Relaxed structures from a DFT study of the reaction Cu* + BCl3(g) → [1 B in Cu's place, with 1 Cl adsorbed]* + CuCl2(g) at a top Cu atom (originally bonded to 3 O) on bare CuO(111)

They can include metastable forms and reference structures, such as a clean host or a free molecule. Learned potentials proposed many of the starting structures, and made any amorphous part.

A slab (BClCu63O64, net moment 1 μB), relaxed in r2SCAN+rVV10 with the first 32 atoms held:
129
Lattice="11.4928 0 0 -4.6043 12.0532 0 0 0 27.5" pbc="T T F"
O -0.957 4.084 6
O 1.908 4.104 6.036
O 4.789 4.084 6
O 7.654 4.104 6.036
O -3.258 10.11 6.002
O -0.391 10.13 6.024
O 2.489 10.11 6.002
O 5.355 10.13 6.024
Cu 0.477 5.282 6.406
Cu 3.379 5.284 6.414
Cu 6.224 5.282 6.406
Cu 9.125 5.284 6.414
Cu -1.823 11.306 6.404
Cu 1.077 11.31 6.412
Cu 3.924 11.306 6.404
Cu 6.823 11.31 6.412
Cu 1.653 2.388 6.542
Cu 4.533 2.367 6.522
Cu 7.399 2.388 6.542
Cu 10.28 2.367 6.522
Cu -0.644 8.418 6.542
Cu 2.236 8.392 6.523
Cu 5.103 8.418 6.542
Cu 7.982 8.392 6.523
O 1.373 0.529 6.86
O 4.236 0.52 6.859
O 7.12 0.529 6.86
O 9.982 0.52 6.859
O 1.934 6.548 6.859
O 7.68 6.548 6.859
O -0.93 6.558 6.861
O 4.816 6.558 6.861
O 4.584 2.576 8.444
O 10.335 2.583 8.438
O 2.283 8.61 8.443
O 8.022 8.612 8.439
O 1.688 2.558 8.466
O 7.435 2.555 8.465
O -0.617 8.587 8.466
O 5.127 8.584 8.472
Cu 1.407 0.716 8.829
Cu 4.293 0.746 8.824
Cu 7.172 0.717 8.84
Cu 10.03 0.757 8.826
Cu -0.908 6.73 8.813
Cu 4.838 6.734 8.838
Cu 1.975 6.769 8.809
Cu 7.703 6.769 8.798
Cu 0.275 3.78 8.905
Cu 3.124 3.76 8.88
Cu 6.019 3.773 8.902
Cu 8.871 3.755 8.882
Cu -2.034 9.816 8.876
Cu 0.823 9.796 8.863
Cu 3.719 9.817 8.9
Cu 6.56 9.797 8.872
O 7.452 4.955 9.347
O -0.596 10.993 9.348
O -1.186 4.929 9.381
O 4.561 4.934 9.383
O 1.711 4.964 9.361
O -3.491 10.971 9.36
O 2.259 10.976 9.371
O 5.152 11.005 9.364
O 1.998 7.02 10.749
O 7.703 7.03 10.72
O -0.871 7.068 10.715
O 1.475 1.021 10.755
O 4.359 0.975 10.787
O 7.272 1.031 10.768
O 10.084 1.032 10.77
O 4.869 7.039 10.771
Cu -2.356 8.186 11.188
Cu 0.585 8.209 11.198
Cu 3.417 8.212 11.226
Cu 6.3 8.236 11.232
Cu 0.023 2.204 11.26
Cu 2.931 2.178 11.252
Cu 5.801 2.167 11.273
Cu 8.694 2.247 11.315
Cu 1.738 5.218 11.306
Cu 4.605 5.231 11.317
Cu 7.458 5.218 11.271
Cu -1.129 5.285 11.306
Cu -0.56 11.24 11.286
Cu -3.456 11.279 11.281
Cu 2.323 11.283 11.291
Cu 5.179 11.267 11.306
O 7.752 9.428 11.649
O 1.486 3.381 11.672
O 4.363 3.379 11.662
O 7.199 3.398 11.745
O -0.897 9.413 11.706
O 1.985 9.433 11.652
O 4.846 9.425 11.663
O 10.156 3.463 11.775
O 7.504 5.554 13.149
B -0.872 9.609 13.136
O -1.137 5.669 13.24
O -3.451 11.452 13.248
O 4.604 5.368 13.301
O 1.714 5.463 13.267
O 2.345 11.44 13.259
O 5.214 11.448 13.267
O -0.653 10.978 13.36
Cu 4.343 3.476 13.578
Cu 1.463 3.608 13.587
Cu 2.085 9.596 13.585
Cu 4.889 9.604 13.591
Cu 7.716 9.621 13.581
Cu 2.618 0.567 13.721
Cu 5.585 0.631 13.721
Cu -0.216 0.696 13.661
Cu 8.386 0.675 13.681
Cu 7.366 3.682 13.684
Cu 9.996 3.71 13.707
Cu 3.202 6.668 13.728
Cu 6.04 6.697 13.694
Cu -2.568 6.843 13.667
Cu 0.299 6.872 13.651
O 9.847 1.843 13.937
O -1.033 8.52 13.912
O 4.105 1.7 14.012
O 6.979 1.881 14.032
O 1.25 1.864 14.052
O 1.812 7.889 14.099
O 4.626 7.873 14.097
O 7.48 7.923 14.118
Cl 8.671 4.159 15.523

A slab (BClCu63O64, net moment 1 μB), relaxed in r2SCAN+rVV10 with the first 32 atoms held:
129
Lattice="11.4928 0 0 -4.6043 12.0532 0 0 0 27.5" pbc="T T F"
O -0.957 4.084 6
O 1.908 4.104 6.036
O 4.789 4.084 6
O 7.654 4.104 6.036
O -3.258 10.11 6.002
O -0.391 10.13 6.024
O 2.489 10.11 6.002
O 5.355 10.13 6.024
Cu 0.477 5.282 6.406
Cu 3.379 5.284 6.414
Cu 6.224 5.282 6.406
Cu 9.125 5.284 6.414
Cu -1.823 11.306 6.404
Cu 1.077 11.31 6.412
Cu 3.924 11.306 6.404
Cu 6.823 11.31 6.412
Cu 1.653 2.388 6.542
Cu 4.533 2.367 6.522
Cu 7.399 2.388 6.542
Cu 10.28 2.367 6.522
Cu -0.644 8.418 6.542
Cu 2.236 8.392 6.523
Cu 5.103 8.418 6.542
Cu 7.982 8.392 6.523
O 1.373 0.529 6.86
O 4.236 0.52 6.859
O 7.12 0.529 6.86
O 9.982 0.52 6.859
O 1.934 6.548 6.859
O 7.68 6.548 6.859
O -0.93 6.558 6.861
O 4.816 6.558 6.861
O 4.583 2.578 8.444
O 10.332 2.583 8.437
O 2.29 8.609 8.441
O 8.026 8.605 8.443
O 1.687 2.557 8.467
O 7.43 2.557 8.466
O -0.613 8.592 8.462
O 5.132 8.583 8.472
Cu 1.399 0.719 8.834
Cu 4.28 0.747 8.822
Cu 7.165 0.716 8.833
Cu 10.032 0.757 8.827
Cu -0.897 6.734 8.803
Cu 4.844 6.735 8.839
Cu 1.983 6.765 8.808
Cu 7.709 6.765 8.81
Cu 0.275 3.777 8.905
Cu 3.122 3.76 8.884
Cu 6.017 3.779 8.902
Cu 8.868 3.758 8.878
Cu -2.032 9.816 8.875
Cu 0.829 9.795 8.861
Cu 3.725 9.816 8.9
Cu 6.565 9.795 8.875
O -0.592 10.992 9.346
O -1.187 4.933 9.36
O 4.56 4.937 9.383
O 1.708 4.958 9.367
O 7.451 4.958 9.365
O -3.487 10.971 9.362
O 2.263 10.973 9.369
O 5.157 11.005 9.367
O 2.025 7.019 10.741
O 7.727 7.016 10.748
O -0.845 7.071 10.695
O 1.45 1.031 10.759
O 4.322 0.976 10.784
O 7.244 1.028 10.76
O 10.084 1.036 10.772
O 4.891 7.038 10.772
Cu 5.767 2.161 11.235
Cu -2.331 8.183 11.18
Cu 0.612 8.206 11.194
Cu 3.441 8.213 11.228
Cu 6.323 8.23 11.241
Cu 0.01 2.228 11.29
Cu 2.897 2.186 11.276
Cu 8.68 2.23 11.29
Cu 1.747 5.216 11.309
Cu 4.606 5.233 11.317
Cu 7.482 5.21 11.305
Cu -1.142 5.291 11.275
Cu -0.557 11.236 11.283
Cu -3.457 11.28 11.283
Cu 2.327 11.282 11.29
Cu 5.191 11.271 11.308
O 7.775 9.422 11.646
O 1.482 3.395 11.744
O 4.351 3.38 11.654
O 7.186 3.379 11.698
O -0.876 9.405 11.696
O 2.01 9.434 11.657
O 4.872 9.427 11.666
O 10.08 3.477 11.757
B -0.87 9.596 13.126
O 1.746 5.522 13.224
O -1.119 5.694 13.183
O -3.448 11.422 13.249
O 4.612 5.366 13.302
O 7.535 5.454 13.258
O 2.364 11.468 13.255
O 5.222 11.464 13.271
O -0.643 10.959 13.359
Cu 4.331 3.476 13.571
Cu 7.271 3.611 13.606
Cu -2.535 6.846 13.633
Cu 2.102 9.62 13.586
Cu 4.907 9.612 13.594
Cu 7.725 9.596 13.579
Cu 2.64 0.527 13.699
Cu -0.201 0.687 13.678
Cu 5.616 0.666 13.731
Cu 8.424 0.697 13.692
Cu -1.241 3.716 13.693
Cu 1.369 3.658 13.685
Cu 3.216 6.694 13.72
Cu 6.056 6.664 13.71
Cu 0.328 6.876 13.652
O -1.059 8.506 13.897
O 4.116 1.696 13.996
O 1.295 1.805 13.959
O 9.873 1.885 13.963
O 7.03 1.898 14.149
O 1.827 7.922 14.116
O 4.66 7.877 14.085
O 7.495 7.886 14.091
Cl 0.064 4.132 15.515
